Relaxed structures from a DFT study of SOCl2 adsorbed on TiN(111), with a full layer of NH in the places of the next N

They can include metastable forms and reference structures, such as a clean host or a free molecule. Learned potentials proposed many of the starting structures, and made any amorphous part.

A slab (Cl2H12N48O13STi48), relaxed in vdW-DF2 with the first 48 atoms held:
124
Lattice="10.6041 0 0 -5.3021 9.1834 0 0 0 31.7688" pbc="T T F"
O 1.768 0 5.124
O 7.069 0 5.124
O -0.883 1.531 5.124
O 4.418 1.531 5.124
O 1.768 3.061 5.124
O 7.069 3.061 5.124
O -0.883 4.592 5.124
O 4.418 4.592 5.124
O -3.535 6.122 5.124
O 1.768 6.122 5.124
O -0.883 7.653 5.124
O 4.418 7.653 5.124
Ti 3.534 0 6.098
Ti 8.837 0 6.098
Ti 0.883 1.531 6.098
Ti 6.186 1.531 6.098
Ti -1.768 3.061 6.098
Ti 3.534 3.061 6.098
Ti 0.883 4.592 6.098
Ti 6.186 4.592 6.098
Ti -1.768 6.122 6.098
Ti 3.534 6.122 6.098
Ti -4.418 7.653 6.098
Ti 0.883 7.653 6.098
N 0 0 7.348
N 5.302 0 7.348
N 2.651 1.531 7.348
N 7.953 1.531 7.348
N 0 3.061 7.348
N 5.302 3.061 7.348
N -2.651 4.592 7.348
N 2.651 4.592 7.348
N 0 6.122 7.348
N 5.302 6.122 7.348
N -2.651 7.653 7.348
N 2.651 7.653 7.348
Ti 1.768 0 8.597
Ti 7.069 0 8.597
Ti -0.883 1.531 8.597
Ti 4.418 1.531 8.597
Ti 1.768 3.061 8.597
Ti 7.069 3.061 8.597
Ti -0.883 4.592 8.597
Ti 4.418 4.592 8.597
Ti -3.535 6.122 8.597
Ti 1.768 6.122 8.597
Ti -0.883 7.653 8.597
Ti 4.418 7.653 8.597
N 0.885 1.526 9.847
N 6.186 1.531 9.849
N -1.76 3.049 9.833
N 3.543 3.076 9.835
N 0.885 4.593 9.848
N 6.187 4.597 9.848
N -1.773 6.125 9.847
N 3.538 6.126 9.848
N -4.419 7.654 9.846
N 0.87 7.654 9.834
N -1.773 9.182 9.848
N 3.54 9.18 9.847
Ti 7.975 1.526 11.096
Ti 2.682 1.583 11.065
Ti -0.004 3.045 11.096
Ti 5.3 3.082 11.099
Ti 7.979 4.543 11.061
Ti 2.669 4.598 11.1
Ti -0.016 6.138 11.095
Ti 2.597 7.654 11.062
Ti -0.016 9.17 11.098
Ti 5.336 6.176 11.159
Ti -2.71 7.657 11.153
Ti -5.272 9.136 11.156
N 1.789 0.044 12.309
N -0.879 1.524 12.34
N 4.411 1.534 12.337
N 1.773 3.062 12.339
N 7.075 3.064 12.337
N -0.887 4.59 12.334
N 4.427 4.603 12.345
N -3.507 6.074 12.305
N 1.77 6.131 12.334
N -0.896 7.654 12.339
N 4.371 7.657 12.309
N 1.766 9.18 12.336
Ti 0.905 1.491 13.558
Ti 6.184 1.53 13.609
Ti 0.885 4.604 13.614
Ti 6.205 4.662 13.585
Ti -1.828 6.14 13.559
Ti 3.595 6.18 13.573
Ti 3.572 9.145 13.566
Ti -1.836 9.172 13.569
Ti -1.763 3.057 13.66
Ti 3.538 3.074 13.679
Ti 0.88 7.657 13.67
N 5.293 0.002 14.668
N 2.655 1.542 14.676
N 7.947 1.531 14.671
N 0.003 3.07 14.67
N 5.305 3.064 14.674
N -2.643 4.585 14.677
N 2.654 4.603 14.673
N -0.002 6.122 14.667
N 2.641 7.656 14.665
N 5.3 6.071 14.841
N -2.607 7.634 14.837
N -0.057 0.099 14.87
H -1.945 7.633 15.621
H 5.25 0.03 15.688
H -0.348 0.649 15.686
H 2.605 1.445 15.691
H 7.908 1.45 15.687
H 5.371 3.046 15.693
H 0.077 3.072 15.688
H -2.649 4.633 15.696
H 2.615 4.688 15.69
H 4.927 5.579 15.66
H -0.051 6.092 15.687
H 2.747 7.636 15.683
Ti -4.432 7.733 15.665
O -3.68 9.031 17.164
Cl 4.433 7.304 17.524
Cl -1.065 7.582 17.908
S -3.314 7.721 18.001
